Relaxed structures from a DFT study of interstitial H in amorphous In-Ga oxide (In:Ga = 1:5)

They can include metastable forms and reference structures, such as a clean host or a free molecule. Learned potentials proposed many of the starting structures, and made any amorphous part.

A periodic cell (Ga60HIn12O108, charge +1), relaxed in r2SCAN:
181
Lattice="12.9771 0 0 0 12.9771 0 0 0 12.9771" pbc="T T T"
Ga 7.935 2.01 0.061
O 6.478 3.227 0.058
O 11.272 5.296 0.129
Ga 11.469 7.22 0.121
Ga 2.652 8.192 0.094
Ga 8.337 9.327 0.103
O 12.346 9.998 0.141
O 4.18 4.341 0.174
O 11.99 2.374 0.279
Ga 12.856 4.076 0.392
In 10.829 11.381 0.465
Ga 5.002 5.918 0.635
O 1.574 3.138 0.65
O 8.4 5.655 0.741
O 2.195 12.686 0.712
O 9.461 2.741 0.94
O 3.303 6.662 0.866
O 10.017 8.043 0.893
O 5.028 12.174 0.862
Ga 2.482 4.875 0.967
Ga 9.841 4.543 1.103
In 7.347 12.072 1.127
O 4.017 1.647 1.201
O 7.51 8.127 1.337
Ga 5.58 2.555 1.522
O 12.672 7.669 1.524
O 1.974 9.303 1.463
O 8.999 10.571 1.489
O 4.785 9.46 1.646
O 6.985 1.225 1.717
Ga 10.952 1.695 1.677
Ga 0.059 9.552 1.872
Ga 2.486 2.331 1.989
Ga 8.976 6.973 2.013
O 10.809 12.852 1.995
O 12.858 4.677 2.212
O 5.63 6.362 2.283
Ga 5.987 8.233 2.287
O 0.323 11.454 2.395
Ga 1.83 12.403 2.472
O 3.073 4.007 2.608
Ga 3.271 9.676 2.681
Ga 4.893 12.3 2.714
O 9.856 5.36 2.799
Ga 0.044 6.43 2.788
O 11.348 10.112 2.938
O 6.136 3.546 2.956
O 6.557 11.508 2.97
Ga 9.566 9.698 3.064
O 1.868 6.292 3.227
O 3.283 11.463 3.183
O 1.806 1.133 3.277
O 11.651 2.188 3.298
Ga 11.756 11.93 3.437
O 9.119 7.972 3.602
Ga 5.848 5.177 3.709
O 5.007 0.77 3.8
In 7.061 1.839 3.876
O 8.978 2.542 3.858
O 0.774 8.774 3.957
In 12.398 3.965 4.137
O 6.314 8.492 4.05
O 3.594 8.589 4.135
Ga 2.641 4.856 4.231
O 7.398 5.833 4.531
O 12.282 6.093 4.466
Ga 2.077 7.6 4.509
O 8.912 10.614 4.546
Ga 7.303 11.481 4.645
Ga 10.396 1.724 4.729
In 9.169 4.615 4.68
O 1.379 3.589 4.842
O 4.398 5.186 4.822
Ga 7.748 7.635 4.849
O 10.826 12.901 4.773
O 12.867 11.495 5.024
Ga 1.507 1.746 5.056
O 7.524 0.254 5.188
Ga 5.006 8.995 5.338
Ga 12.957 9.707 5.296
O 10.896 3.469 5.517
O 5.934 10.656 5.544
Ga 4.725 1.04 5.58
O 5.824 2.492 5.599
O 2.278 6.315 5.82
O 0.028 1.278 6.034
Ga 11.664 6.867 6.03
O 11.48 8.739 5.966
O 2.959 1.344 6.088
O 8.361 3.651 6.334
Ga 11.908 12.504 6.297
O 10.111 5.972 6.445
O 8.133 8.488 6.389
O 3.738 9.945 6.53
In 9.409 10.053 6.547
O 5.498 7.671 6.557
O 9.918 1.326 6.73
In 4.34 5.997 6.791
Ga 8.252 0.559 6.887
O 0.915 9.704 6.939
Ga 6.739 3.198 6.999
Ga 5.033 11.125 7.09
O 4.786 12.904 7.092
Ga 10.034 3.128 7.243
O 10.993 11.097 7.213
O 8.163 11.762 7.293
O 12.807 6.562 7.455
O 5.72 4.568 7.746
Ga 1.57 6.077 7.694
Ga 2.533 9.283 7.698
Ga 3.231 0.898 7.942
Ga 0.035 1.652 7.897
O 3 4.796 7.923
O 7.274 1.693 8.026
O 2.706 7.495 8.134
In 6.904 8.33 8.122
In 12.129 9.573 8.103
O 12.586 12.812 8.093
O 11.802 3.005 8.184
Ga 9.783 6.002 8.283
O 5.894 10.304 8.48
O 1.733 1.935 8.571
O 8.133 6.664 8.565
H 1.643 12.251 8.596
O 4.495 1.974 8.726
O 9.243 4.032 8.692
O 10.772 8.002 8.747
O 2.605 12.237 8.761
O 8.512 9.665 8.948
Ga 7.466 11.163 8.886
Ga 4.044 3.741 9.042
In 6.763 5.417 9.431
O 5.695 7.256 9.492
O 0.384 8.637 9.53
O 2.958 9.564 9.498
O 11.144 5.568 9.566
Ga 12.268 7.041 9.562
O 0.999 6.114 9.695
Ga 11.859 3.901 9.809
Ga 11.881 12.424 9.796
In 6.301 1.392 9.893
Ga 2.102 7.842 10.027
O 11.687 10.578 10.052
O 7.371 12.459 10.149
O 5.556 3.897 10.232
O 12.82 1.088 10.341
In 9.895 9.03 10.417
Ga 2.807 11.136 10.388
O 10.343 0.262 10.48
Ga 1.564 2.171 10.463
Ga 8.999 3.502 10.459
O 2.981 3.585 10.655
O 0.428 3.668 10.776
O 3.239 6.549 10.882
O 10.689 3.058 10.979
Ga 1.84 5.086 11.011
O 8.19 5.09 10.956
O 7.965 2.124 11.069
Ga 4.831 7.468 11.053
O 1.113 11.205 11.131
Ga 8.881 12.411 11.213
Ga 12.972 9.572 11.34
O 11.637 7.925 11.375
O 2.256 0.825 11.496
O 5.013 1.414 11.589
Ga 11.5 1.48 11.628
O 8.396 8.108 11.618
O 4.06 11.61 11.61
Ga 4.927 3.265 11.845
O 1.443 8.402 11.759
O 9.477 10.686 11.828
O 4.225 8.855 12.127
Ga 7.881 6.432 12.162
O 5.989 6.518 12.203
Ga 0.96 12.674 12.288
O 12.106 12.798 12.469
Ga 3.829 0.317 12.637
O 1.135 5.428 12.716
O 6.85 10.487 12.75
Ga 5.01 10.445 12.832
O 8.62 0.207 12.865

A periodic cell (Ga60HIn12O108, charge +1), relaxed in HSE06:
181
Lattice="12.9771 0 0 0 12.9771 0 0 0 12.9771" pbc="T T T"
Ga 7.939 2.003 0.063
O 6.483 3.208 0.073
O 4.186 4.343 0.147
Ga 11.463 7.227 0.135
Ga 2.649 8.191 0.1
Ga 8.333 9.321 0.119
O 12.34 10.009 0.14
O 11.267 5.304 0.156
O 11.973 2.401 0.274
Ga 12.848 4.089 0.416
In 10.833 11.389 0.46
Ga 4.988 5.923 0.632
O 1.559 3.132 0.657
O 8.407 5.661 0.727
O 2.184 12.715 0.703
O 9.46 2.737 0.941
Ga 2.487 4.85 0.929
O 3.286 6.648 0.857
O 10.016 8.043 0.917
O 5.03 12.174 0.862
Ga 9.832 4.541 1.108
In 7.345 12.063 1.127
O 4.024 1.653 1.185
O 7.509 8.128 1.356
Ga 5.591 2.531 1.535
O 12.668 7.676 1.54
O 1.972 9.289 1.481
O 9.003 10.572 1.483
O 6.991 1.213 1.731
Ga 10.96 1.69 1.667
O 4.783 9.451 1.655
Ga 0.055 9.559 1.859
Ga 2.492 2.325 1.974
Ga 8.971 6.968 2.016
O 10.818 12.851 1.992
O 12.866 4.697 2.224
O 5.623 6.358 2.277
Ga 5.984 8.228 2.298
O 0.333 11.446 2.409
Ga 1.833 12.404 2.455
O 3.073 4.005 2.581
Ga 3.272 9.672 2.689
Ga 4.897 12.294 2.711
O 9.82 5.351 2.803
Ga 0.057 6.447 2.809
O 11.347 10.114 2.925
O 6.133 3.528 2.963
O 6.56 11.507 2.965
Ga 9.571 9.69 3.051
O 3.284 11.464 3.162
O 1.819 1.132 3.266
O 11.634 2.211 3.284
O 1.874 6.297 3.254
Ga 11.758 11.92 3.434
O 9.111 7.974 3.602
Ga 5.857 5.17 3.695
O 5.011 0.759 3.799
In 7.063 1.822 3.88
O 8.962 2.54 3.878
O 0.777 8.749 4.004
In 12.401 3.969 4.133
O 6.303 8.466 4.064
O 3.595 8.601 4.148
Ga 2.65 4.846 4.201
O 7.399 5.828 4.529
O 12.276 6.085 4.47
Ga 2.095 7.597 4.535
O 8.91 10.604 4.536
Ga 7.3 11.465 4.639
Ga 10.396 1.729 4.716
In 9.162 4.605 4.681
O 1.385 3.589 4.813
O 4.401 5.163 4.803
O 10.843 12.913 4.763
Ga 7.751 7.631 4.851
Ga 1.527 1.75 5.039
O 12.849 11.476 5.026
O 7.519 0.235 5.187
Ga 12.96 9.696 5.325
Ga 5.005 8.98 5.356
O 10.897 3.467 5.503
O 5.927 10.646 5.537
Ga 4.73 1.04 5.575
O 5.846 2.474 5.601
O 2.314 6.325 5.844
O 0.053 1.274 6.01
Ga 11.671 6.86 6.04
O 11.482 8.728 5.977
O 2.973 1.364 6.082
O 8.37 3.663 6.344
Ga 11.9 12.494 6.288
O 10.121 5.963 6.45
O 8.127 8.498 6.387
O 3.739 9.938 6.545
In 9.421 10.043 6.522
O 5.486 7.655 6.576
O 9.903 1.326 6.71
In 4.359 5.959 6.762
Ga 8.251 0.543 6.88
Ga 6.752 3.189 7
O 0.904 9.732 6.971
Ga 5.034 11.12 7.082
O 4.771 12.896 7.076
Ga 10.038 3.118 7.229
O 10.993 11.079 7.198
O 8.185 11.749 7.294
O 12.821 6.563 7.453
O 5.739 4.561 7.74
Ga 1.588 6.1 7.701
Ga 2.525 9.302 7.718
Ga 3.24 0.903 7.935
Ga 0.041 1.664 7.853
O 3.024 4.82 7.936
O 7.272 1.678 8.02
In 6.912 8.325 8.125
In 12.124 9.583 8.124
O 12.538 12.847 8.075
O 11.802 2.999 8.165
O 2.683 7.524 8.163
Ga 9.765 5.961 8.275
O 8.124 6.643 8.54
O 5.907 10.305 8.46
O 1.727 1.919 8.556
H 1.657 12.265 8.604
O 4.5 1.974 8.728
O 9.264 4.016 8.69
O 10.782 8.032 8.769
O 2.612 12.253 8.774
Ga 7.475 11.152 8.879
O 8.496 9.648 8.979
Ga 4.036 3.737 9.053
In 6.744 5.43 9.424
O 11.142 5.574 9.545
O 5.726 7.277 9.523
O 2.946 9.585 9.513
Ga 12.26 7.051 9.565
O 0.372 8.649 9.552
O 0.99 6.13 9.698
Ga 11.846 3.902 9.784
Ga 11.865 12.444 9.78
In 6.31 1.377 9.888
Ga 2.09 7.855 10.038
O 11.696 10.606 10.049
O 7.386 12.456 10.133
O 5.539 3.925 10.234
O 12.83 1.06 10.365
Ga 1.562 2.172 10.444
In 9.894 9.033 10.43
Ga 2.802 11.15 10.402
O 10.343 0.268 10.502
Ga 8.995 3.508 10.457
O 2.958 3.59 10.633
O 0.421 3.661 10.726
O 8.176 5.097 10.936
O 3.23 6.566 10.885
O 10.686 3.057 10.961
Ga 1.822 5.081 10.989
O 7.95 2.142 11.067
Ga 4.822 7.472 11.06
O 1.117 11.214 11.151
Ga 8.881 12.407 11.214
Ga 12.974 9.584 11.343
O 11.627 7.93 11.392
O 2.262 0.837 11.488
O 5.021 1.418 11.573
Ga 11.507 1.49 11.628
O 8.416 8.107 11.642
O 4.061 11.614 11.619
Ga 4.965 3.262 11.849
O 1.44 8.414 11.771
O 9.485 10.695 11.83
O 4.222 8.857 12.143
Ga 7.873 6.432 12.154
O 5.984 6.533 12.215
Ga 0.952 12.701 12.272
O 12.105 12.828 12.508
Ga 3.828 0.322 12.627
O 1.131 5.402 12.698
Ga 5.01 10.446 12.838
O 6.849 10.481 12.764
O 8.586 0.203 12.857

A periodic cell (Ga60HIn12O108, charge +1), relaxed in r2SCAN:
181
Lattice="12.9771 0 0 0 12.9771 0 0 0 12.9771" pbc="T T T"
Ga 7.922 1.985 0.055
O 6.486 3.222 0.064
O 4.175 4.344 0.149
Ga 2.633 8.2 0.134
O 12.336 10.017 0.147
O 11.242 5.285 0.169
Ga 11.426 7.202 0.189
Ga 8.304 9.31 0.157
O 11.967 2.389 0.294
Ga 12.836 4.078 0.405
In 10.806 11.402 0.451
O 1.557 3.117 0.608
Ga 4.971 5.923 0.658
O 2.172 12.739 0.707
O 8.364 5.654 0.762
O 9.443 2.727 0.937
Ga 2.463 4.842 0.905
O 3.253 6.637 0.867
O 9.983 8.041 0.947
O 5.025 12.174 0.889
Ga 9.795 4.529 1.114
O 4.016 1.662 1.158
In 7.326 12.054 1.169
O 7.474 8.124 1.395
Ga 5.579 2.54 1.524
O 12.662 7.674 1.539
O 1.949 9.305 1.505
O 8.991 10.566 1.512
O 6.985 1.213 1.714
Ga 10.93 1.685 1.679
O 4.74 9.45 1.663
Ga 2.476 2.314 1.95
Ga 0.037 9.557 1.88
O 10.791 12.844 2.003
Ga 8.933 6.967 2.052
O 12.918 4.689 2.211
O 5.583 6.377 2.308
Ga 5.946 8.248 2.339
O 0.313 11.445 2.424
Ga 1.812 12.415 2.456
O 3.05 4 2.567
Ga 3.247 9.693 2.722
Ga 4.872 12.317 2.735
O 9.822 5.352 2.806
Ga 0.082 6.446 2.8
O 6.17 3.554 2.924
O 11.332 10.1 2.986
O 6.514 11.501 3.024
Ga 9.536 9.703 3.104
O 3.257 11.486 3.192
O 1.799 1.143 3.26
O 11.648 2.178 3.288
O 1.88 6.312 3.291
Ga 11.749 11.925 3.445
O 9.095 7.966 3.642
O 4.993 0.839 3.747
Ga 5.846 5.16 3.699
O 8.985 2.536 3.845
In 7.074 1.827 3.853
O 0.716 8.707 4.003
In 12.415 3.94 4.117
O 6.269 8.534 4.099
Ga 2.649 4.834 4.197
O 3.569 8.629 4.187
O 12.223 6.066 4.418
O 7.375 5.837 4.536
Ga 2.082 7.611 4.583
O 8.835 10.603 4.571
Ga 10.397 1.721 4.728
In 9.141 4.588 4.659
Ga 7.207 11.46 4.736
O 1.394 3.587 4.845
O 4.393 5.143 4.805
O 10.821 12.892 4.768
Ga 7.695 7.646 4.867
Ga 1.549 1.734 5.053
O 12.859 11.469 5.07
O 7.53 0.256 5.172
Ga 12.836 9.678 5.279
Ga 4.967 9.076 5.418
Ga 4.754 1.095 5.541
O 10.902 3.475 5.495
O 5.858 2.554 5.554
O 5.848 10.702 5.693
O 2.326 6.317 5.881
Ga 11.505 6.907 5.87
O 11.319 8.74 5.871
O 0.049 1.27 5.996
O 2.988 1.313 6.086
O 8.384 3.678 6.349
Ga 11.87 12.507 6.302
O 8.11 8.45 6.424
O 10.11 5.936 6.473
In 9.378 10.028 6.545
O 5.448 7.694 6.588
O 3.628 9.983 6.556
O 9.909 1.333 6.699
In 4.378 5.96 6.755
Ga 8.237 0.561 6.872
O 0.791 9.391 6.942
O 4.997 0.032 7.007
Ga 6.757 3.201 6.99
H 0.333 7.721 7.088
Ga 10.056 3.127 7.226
O 12.936 6.806 7.194
O 10.985 11.057 7.192
Ga 4.783 11.232 7.3
O 8.193 11.768 7.294
O 5.753 4.581 7.742
Ga 2.487 9.293 7.749
Ga 0.085 1.64 7.844
Ga 1.648 6.045 7.762
O 3.033 4.774 7.932
Ga 3.322 0.806 7.955
O 7.32 1.724 8.03
O 11.85 3.009 8.135
In 6.855 8.349 8.141
O 12.429 12.888 8.079
O 2.672 7.51 8.202
In 12.081 9.65 8.222
Ga 9.764 5.981 8.301
O 5.85 10.304 8.507
O 1.775 1.815 8.565
O 8.143 6.694 8.61
O 3.255 12.059 8.637
O 4.534 1.985 8.717
O 9.289 4.032 8.7
O 10.793 8.038 8.814
Ga 7.421 11.171 8.85
O 8.481 9.673 8.954
Ga 4.069 3.724 9.057
In 6.769 5.426 9.44
O 11.212 5.575 9.468
O 5.68 7.245 9.516
O 2.887 9.565 9.546
O 0.923 6.097 9.629
O 0.339 8.646 9.614
Ga 11.872 3.885 9.763
Ga 12.193 7.098 9.818
Ga 11.879 12.483 9.808
In 6.303 1.373 9.869
Ga 2.082 7.884 10.076
O 11.699 10.644 10.114
O 7.369 12.459 10.131
O 5.564 3.922 10.244
Ga 2.891 11.254 10.271
O 12.845 1.077 10.394
Ga 1.597 2.148 10.429
In 9.82 9.039 10.45
O 10.338 0.29 10.527
Ga 9.007 3.49 10.463
O 2.981 3.579 10.638
O 0.451 3.648 10.699
O 3.182 6.539 10.876
O 10.713 3.076 10.965
Ga 1.813 5.068 10.962
O 8.213 5.09 10.96
O 7.97 2.117 11.067
Ga 4.795 7.439 11.066
O 1.18 11.251 11.093
Ga 8.861 12.416 11.211
O 2.314 0.803 11.446
O 11.55 7.886 11.447
Ga 0.064 9.686 11.373
O 5.045 1.407 11.585
Ga 11.503 1.492 11.651
O 8.361 8.102 11.665
O 4.054 11.586 11.654
O 1.395 8.391 11.816
O 9.456 10.69 11.835
Ga 4.957 3.255 11.852
Ga 7.849 6.414 12.176
O 5.962 6.5 12.217
O 4.204 8.819 12.155
Ga 0.976 12.709 12.246
O 12.12 12.812 12.505
Ga 3.854 0.302 12.627
O 1.097 5.405 12.666
Ga 4.985 10.43 12.85
O 6.828 10.466 12.794
O 8.595 0.181 12.875

A periodic cell (Ga60HIn12O108, charge +1), relaxed in HSE06:
181
Lattice="12.9771 0 0 0 12.9771 0 0 0 12.9771" pbc="T T T"
Ga 7.926 1.973 0.056
O 6.495 3.205 0.081
O 4.182 4.344 0.126
Ga 2.632 8.198 0.146
O 12.326 10.024 0.13
O 11.235 5.28 0.21
Ga 11.411 7.194 0.209
Ga 8.287 9.292 0.185
O 11.954 2.412 0.288
Ga 12.83 4.091 0.431
In 10.808 11.412 0.426
O 1.542 3.108 0.611
Ga 4.954 5.923 0.661
O 2.169 12.779 0.708
O 8.367 5.65 0.752
O 9.441 2.714 0.937
Ga 2.466 4.815 0.867
O 3.236 6.621 0.862
O 5.027 12.171 0.891
O 9.977 8.032 0.981
O 4.028 1.668 1.143
Ga 9.781 4.517 1.127
In 7.324 12.042 1.165
O 7.465 8.114 1.423
Ga 5.593 2.516 1.538
O 1.943 9.287 1.529
O 8.995 10.56 1.496
O 12.655 7.678 1.553
O 6.993 1.197 1.725
Ga 10.94 1.674 1.665
O 4.732 9.437 1.677
Ga 2.48 2.3 1.929
Ga 0.026 9.563 1.853
O 10.802 12.836 1.985
Ga 8.921 6.95 2.062
O 12.939 4.708 2.223
O 5.571 6.366 2.309
Ga 5.934 8.236 2.357
O 0.323 11.438 2.423
Ga 1.815 12.413 2.446
O 3.052 3.989 2.535
Ga 3.243 9.686 2.736
Ga 4.879 12.304 2.734
O 9.783 5.334 2.815
Ga 0.098 6.465 2.823
O 6.168 3.533 2.935
O 11.334 10.098 2.955
O 6.52 11.494 3.015
Ga 9.545 9.683 3.079
O 3.258 11.484 3.174
O 1.812 1.14 3.251
O 11.631 2.2 3.269
O 1.89 6.31 3.325
Ga 11.753 11.909 3.433
O 9.084 7.961 3.644
O 5.001 0.824 3.746
Ga 5.854 5.148 3.691
In 7.079 1.804 3.857
O 8.97 2.533 3.866
In 12.416 3.942 4.109
O 6.257 8.504 4.116
O 0.719 8.669 4.066
Ga 2.659 4.811 4.158
O 3.568 8.637 4.204
O 12.213 6.053 4.416
O 7.373 5.829 4.54
O 8.841 10.59 4.546
Ga 2.102 7.601 4.617
Ga 10.398 1.721 4.71
In 9.137 4.578 4.67
Ga 7.208 11.437 4.725
O 10.847 12.902 4.747
O 1.397 3.584 4.817
O 4.391 5.114 4.787
Ga 7.697 7.639 4.874
Ga 1.566 1.737 5.039
O 12.848 11.449 5.059
O 7.527 0.229 5.17
Ga 12.84 9.667 5.314
Ga 4.965 9.06 5.44
Ga 4.759 1.096 5.535
O 10.907 3.462 5.483
O 5.884 2.534 5.555
O 5.838 10.693 5.676
O 11.306 8.729 5.844
O 2.367 6.335 5.92
Ga 11.513 6.904 5.87
O 0.077 1.258 5.982
O 3.003 1.338 6.08
Ga 11.876 12.501 6.286
O 8.399 3.685 6.364
O 8.101 8.47 6.421
O 10.111 5.933 6.454
In 9.413 10.009 6.497
O 5.438 7.677 6.611
O 3.626 9.98 6.573
O 9.897 1.318 6.674
In 4.402 5.921 6.727
Ga 8.238 0.529 6.865
O 4.982 0.027 6.993
Ga 6.774 3.185 6.991
O 0.77 9.432 6.99
H 0.318 7.744 7.109
Ga 10.065 3.095 7.213
O 12.95 6.822 7.175
O 10.998 11.043 7.168
Ga 4.79 11.23 7.286
O 8.223 11.738 7.293
O 5.774 4.569 7.733
Ga 0.094 1.646 7.817
Ga 1.668 6.082 7.773
Ga 2.475 9.326 7.774
Ga 3.333 0.812 7.95
O 7.319 1.697 8.019
O 3.058 4.81 7.957
O 11.848 2.999 8.117
In 6.863 8.347 8.144
O 12.393 12.917 8.064
O 2.64 7.556 8.24
Ga 9.731 5.908 8.267
In 12.083 9.698 8.273
O 5.859 10.308 8.484
O 1.774 1.805 8.553
O 8.133 6.662 8.57
O 3.259 12.076 8.643
O 4.542 1.989 8.721
O 9.309 3.998 8.696
O 10.808 8.106 8.838
Ga 7.433 11.154 8.843
O 8.445 9.643 9.008
Ga 4.061 3.722 9.07
In 6.746 5.44 9.432
O 11.205 5.591 9.415
O 0.903 6.124 9.627
O 5.71 7.268 9.55
O 2.866 9.597 9.567
Ga 11.857 3.9 9.731
O 0.32 8.671 9.666
Ga 12.166 7.118 9.827
Ga 11.869 12.527 9.799
In 6.312 1.358 9.861
Ga 2.064 7.909 10.095
O 11.74 10.707 10.127
O 7.387 12.459 10.107
O 5.545 3.952 10.249
Ga 2.905 11.283 10.279
O 12.853 1.08 10.404
Ga 1.598 2.164 10.411
O 10.336 0.317 10.544
Ga 9.002 3.496 10.465
In 9.802 9.021 10.475
O 2.956 3.594 10.618
O 0.442 3.657 10.641
Ga 1.79 5.076 10.936
O 8.196 5.098 10.937
O 3.167 6.563 10.881
O 10.714 3.096 10.952
O 7.956 2.133 11.064
Ga 4.784 7.443 11.076
O 1.214 11.28 11.128
Ga 8.865 12.417 11.202
O 2.319 0.833 11.446
Ga 0.1 9.737 11.375
O 11.494 7.838 11.46
O 5.057 1.415 11.57
Ga 11.51 1.519 11.647
O 8.363 8.095 11.7
O 4.07 11.601 11.659
O 1.393 8.413 11.84
O 9.471 10.704 11.818
Ga 4.998 3.255 11.857
Ga 7.835 6.403 12.175
O 5.951 6.509 12.233
O 4.2 8.823 12.171
Ga 0.977 12.752 12.243
O 12.126 12.843 12.52
Ga 3.861 0.314 12.619
O 1.092 5.38 12.649
O 6.825 10.455 12.81
O 8.561 0.173 12.861
Ga 4.984 10.432 12.856

A periodic cell (Ga60HIn12O108, charge +1), relaxed in r2SCAN:
181
Lattice="12.9771 0 0 0 12.9771 0 0 0 12.9771" pbc="T T T"
Ga 7.929 1.997 0.057
O 6.478 3.216 0.053
O 11.279 5.297 0.144
Ga 11.489 7.223 0.102
Ga 2.652 8.191 0.117
Ga 8.352 9.333 0.109
O 12.367 10.008 0.13
O 4.183 4.335 0.168
O 11.988 2.381 0.282
Ga 12.853 4.077 0.417
In 10.84 11.392 0.443
O 1.571 3.129 0.647
Ga 5 5.91 0.645
O 8.408 5.669 0.744
O 2.197 12.675 0.689
O 9.457 2.742 0.934
Ga 2.482 4.862 0.946
O 3.293 6.646 0.871
O 10.027 8.052 0.852
O 5.032 12.174 0.891
Ga 9.836 4.545 1.106
O 4.012 1.653 1.174
In 7.337 12.061 1.186
O 7.532 8.139 1.354
Ga 5.576 2.548 1.519
O 12.668 7.673 1.532
O 1.98 9.299 1.49
O 9.009 10.587 1.509
O 6.989 1.224 1.726
Ga 10.947 1.7 1.674
O 4.779 9.453 1.678
Ga 0.061 9.551 1.868
Ga 2.494 2.333 1.986
Ga 9.011 6.995 2.003
O 10.813 12.855 1.981
O 12.894 4.687 2.229
O 5.625 6.377 2.29
Ga 6.001 8.235 2.282
O 0.317 11.442 2.4
Ga 1.815 12.412 2.442
O 3.073 4.016 2.601
Ga 3.273 9.695 2.705
Ga 4.87 12.338 2.732
O 9.865 5.378 2.798
Ga 0.058 6.443 2.806
O 6.149 3.571 2.925
O 11.332 10.113 3.013
O 6.504 11.507 3.041
Ga 9.531 9.756 3.115
O 1.887 6.332 3.248
O 3.259 11.485 3.211
O 1.801 1.133 3.262
O 11.651 2.192 3.29
Ga 11.755 11.946 3.43
O 9.148 7.992 3.6
O 4.984 0.855 3.749
Ga 5.852 5.18 3.712
O 8.987 2.566 3.845
In 7.075 1.865 3.858
O 0.744 8.766 3.965
In 12.43 3.948 4.148
O 6.336 8.497 4.054
Ga 2.648 4.871 4.222
O 3.551 8.707 4.25
O 7.402 5.839 4.533
O 12.294 6.079 4.479
Ga 2.062 7.621 4.552
O 8.791 10.604 4.593
Ga 10.392 1.734 4.72
In 9.185 4.625 4.679
O 1.416 3.579 4.845
O 4.397 5.235 4.819
Ga 7.79 7.628 4.828
Ga 7.172 11.481 4.763
O 10.799 12.904 4.75
O 12.847 11.497 5.034
Ga 1.539 1.728 5.06
O 7.491 0.279 5.177
Ga 12.821 9.695 5.242
Ga 5.079 9.024 5.328
Ga 4.752 1.118 5.541
O 10.908 3.471 5.512
O 5.835 2.588 5.554
O 5.748 10.708 5.678
O 2.26 6.313 5.837
O 11.403 8.708 5.949
O 0.035 1.282 6.001
Ga 11.653 6.849 6.034
H 2.912 10.557 5.985
O 2.975 1.258 6.084
O 8.378 3.677 6.338
Ga 11.848 12.511 6.287
O 10.096 5.969 6.446
O 8.06 8.474 6.392
O 5.354 7.777 6.64
In 9.346 10.035 6.573
O 3.486 10.082 6.606
O 9.891 1.324 6.7
In 4.308 6.016 6.803
Ga 8.21 0.577 6.875
O 0.839 9.682 6.891
O 5.019 0.051 7.003
Ga 6.744 3.236 6.987
Ga 10.046 3.114 7.236
O 10.952 11.069 7.173
O 8.117 11.771 7.269
Ga 4.811 11.278 7.373
O 12.795 6.564 7.464
O 5.717 4.608 7.74
Ga 1.55 6.056 7.709
Ga 2.32 9.238 7.848
Ga 0.063 1.629 7.862
O 2.981 4.784 7.93
Ga 3.316 0.814 7.966
O 7.297 1.746 8.026
O 2.688 7.471 8.145
In 6.868 8.332 8.145
In 12.084 9.59 8.104
O 12.419 12.871 8.061
O 11.831 2.998 8.157
Ga 9.764 5.963 8.285
O 5.851 10.288 8.508
O 1.768 1.796 8.565
O 8.128 6.666 8.569
O 4.521 1.999 8.708
O 9.266 4.019 8.694
O 3.319 12.049 8.65
O 10.768 8.022 8.756
O 8.494 9.675 8.927
Ga 7.427 11.168 8.863
Ga 4.049 3.742 9.04
In 6.765 5.417 9.444
O 5.69 7.247 9.514
O 0.415 8.652 9.494
O 11.149 5.569 9.553
Ga 12.261 7.054 9.565
O 2.964 9.507 9.556
O 0.991 6.121 9.717
Ga 11.866 3.893 9.78
Ga 11.877 12.439 9.785
In 6.3 1.398 9.872
Ga 2.104 7.797 10.091
O 11.695 10.59 10.052
O 7.37 12.461 10.131
O 5.557 3.908 10.236
Ga 2.908 11.202 10.276
O 12.837 1.063 10.354
Ga 1.585 2.13 10.431
In 9.882 9.033 10.418
O 10.346 0.255 10.525
Ga 9.014 3.491 10.465
O 0.454 3.64 10.708
O 2.991 3.557 10.652
O 3.249 6.51 10.902
O 10.711 3.052 10.967
Ga 1.831 5.042 11.002
O 8.21 5.086 10.956
O 1.18 11.207 11.05
O 7.974 2.116 11.066
Ga 4.83 7.452 11.076
Ga 8.86 12.415 11.22
Ga 0.038 9.607 11.314
O 11.654 7.93 11.355
O 2.301 0.787 11.45
O 5.032 1.402 11.582
Ga 11.521 1.474 11.635
O 8.38 8.114 11.611
O 4.067 11.579 11.649
Ga 4.927 3.251 11.841
O 1.422 8.376 11.79
O 9.47 10.68 11.833
Ga 7.889 6.431 12.16
O 5.998 6.508 12.218
O 4.234 8.825 12.167
Ga 0.993 12.645 12.232
O 12.144 12.794 12.481
Ga 3.849 0.296 12.626
O 1.124 5.407 12.7
Ga 5.008 10.439 12.848
O 6.85 10.48 12.793
O 8.59 0.189 12.878
